Relaxed structures: GaAs0.0625Sb0.9375/Al0.5Ga0.5As0.25Sb0.75 on AlAs0.375Sb0.625(001)

Each layer is strained to the substrate's lattice, and an alloy is one quasirandom cell.

Bulk Al0.5Ga0.5As0.25Sb0.75, strained in its (001) plane (8 Al, 4 As, 8 Ga and 12 Sb atoms), relaxed in r2SCAN+rVV10:
32
Lattice="8.4527 0 0 0 8.4527 0 0 0 12.1067" pbc="T T T"
Ga 4.222 4.234 0.602
Ga 4.204 8.443 0.59
Al 0.005 0.011 0.757
Ga 8.444 4.21 0.784
Sb 2.163 0.018 2.247
Sb 2.16 4.211 2.233
Sb 6.283 4.21 2.24
Sb 6.277 0.017 2.255
Ga 2.133 6.334 3.743
Al 2.237 2.121 3.85
Ga 6.315 6.318 3.776
Ga 6.223 2.137 3.855
Sb 0.005 2.134 5.313
As 4.215 2.148 5.326
Sb 0.018 6.314 5.304
Sb 4.206 6.324 5.314
Al 4.223 0.111 6.723
Ga 4.156 4.152 6.811
Al 0.119 4.223 6.945
Al -0.001 8.45 6.856
As 2.187 4.206 8.347
Sb 6.3 4.212 8.347
Sb 2.165 0.01 8.358
Sb 6.285 0.009 8.361
Al 2.227 2.215 9.834
Al 2.238 6.228 9.811
Al 6.22 2.118 9.937
Ga 6.221 6.326 9.895
Sb 0.02 2.137 11.317
As 4.198 2.129 11.338
Sb 0.009 6.31 11.317
As 4.208 6.321 11.32

A superlattice of the two layers (10 Al, 7 As, 38 Ga and 41 Sb atoms), relaxed in r2SCAN:
96
Lattice="8.4527 0 0 0 8.4527 0 0 0 36.6826" pbc="T T T"
Ga 4.222 4.126 0.727
Ga 4.136 0.084 0.824
Ga 8.443 4.224 0.764
Ga 0.091 0.009 0.865
As 2.123 0.027 2.299
Sb 6.331 0.019 2.308
Sb 2.116 4.208 2.286
Sb 6.324 4.208 2.298
Ga 2.13 6.436 3.732
Ga 2.107 2.024 3.777
Ga 6.315 6.34 3.826
Ga 6.344 2.113 3.866
Sb 0.017 6.354 5.323
Sb 0.019 2.096 5.376
Sb 4.206 2.099 5.367
Sb 4.201 6.355 5.36
Ga 0.016 4.238 6.896
Ga 4.207 4.228 6.907
Ga 8.452 8.437 6.919
Ga 4.223 8.451 6.928
Sb 2.109 4.229 8.471
Sb 6.34 4.229 8.466
Sb 2.109 8.448 8.47
Sb 6.34 8.448 8.468
Ga 2.111 2.112 10.014
Ga 6.34 2.098 10.032
Ga 2.113 6.338 10.019
Ga 6.339 6.352 10.036
Sb 0.015 2.095 11.58
Sb 4.21 2.094 11.581
Sb 0.015 6.356 11.58
Sb 4.211 6.356 11.58
Ga 0.005 4.226 13.096
Ga 4.222 4.229 13.097
Ga 4.134 8.447 13.179
Ga 0.093 8.452 13.174
Sb 2.113 4.23 14.645
Sb 6.34 4.231 14.637
As 2.11 8.448 14.633
Sb 6.343 8.447 14.638
Ga 2.12 2.011 16.091
Ga 2.107 6.442 16.11
Ga 6.337 2.11 16.17
Ga 6.355 6.342 16.191
Sb 0.019 2.088 17.675
Sb 4.212 2.084 17.691
Sb 0.02 6.358 17.732
Sb 4.215 6.369 17.69
Ga 0.026 4.194 19.235
Ga 4.196 4.229 19.206
Al 8.44 0.027 19.31
Ga 4.247 8.451 19.283
Sb 2.138 0.03 20.83
Sb 2.126 4.202 20.802
Sb 6.324 4.205 20.758
Sb 6.321 0.021 20.891
Ga 2.108 6.334 22.308
Ga 6.347 6.288 22.349
Al 2.218 2.124 22.435
Ga 6.248 2.165 22.436
Sb 0.007 2.144 23.915
As 4.218 2.156 23.885
Sb 0.023 6.307 23.902
Sb 4.207 6.316 23.855
Al 4.226 0.107 25.274
Ga 4.154 4.157 25.376
Al 8.451 8.45 25.438
Al 0.125 4.225 25.538
Sb 2.173 0.01 26.926
Sb 6.278 0.009 26.929
As 2.194 4.209 26.92
Sb 6.296 4.213 26.915
Al 2.231 2.221 28.401
Al 2.238 6.225 28.38
Al 6.215 2.121 28.501
Ga 6.216 6.325 28.461
Sb 0.018 2.149 29.879
As 4.198 2.139 29.901
Sb 0.006 6.302 29.884
As 4.206 6.314 29.884
Ga 4.193 8.444 31.236
Ga 4.233 4.236 31.29
Al 0.016 0.014 31.406
Ga 8.428 4.211 31.477
Sb 2.167 0.018 32.904
Sb 6.272 0.023 32.864
Sb 2.162 4.209 32.909
Sb 6.274 4.214 32.966
Ga 2.141 6.339 34.408
Ga 6.301 6.386 34.442
Al 2.249 2.112 34.514
Ga 6.201 2.075 34.522
Sb 0 2.087 35.941
Sb 0.013 6.371 35.944
As 4.209 2.082 36.011
Sb 4.203 6.357 36.001
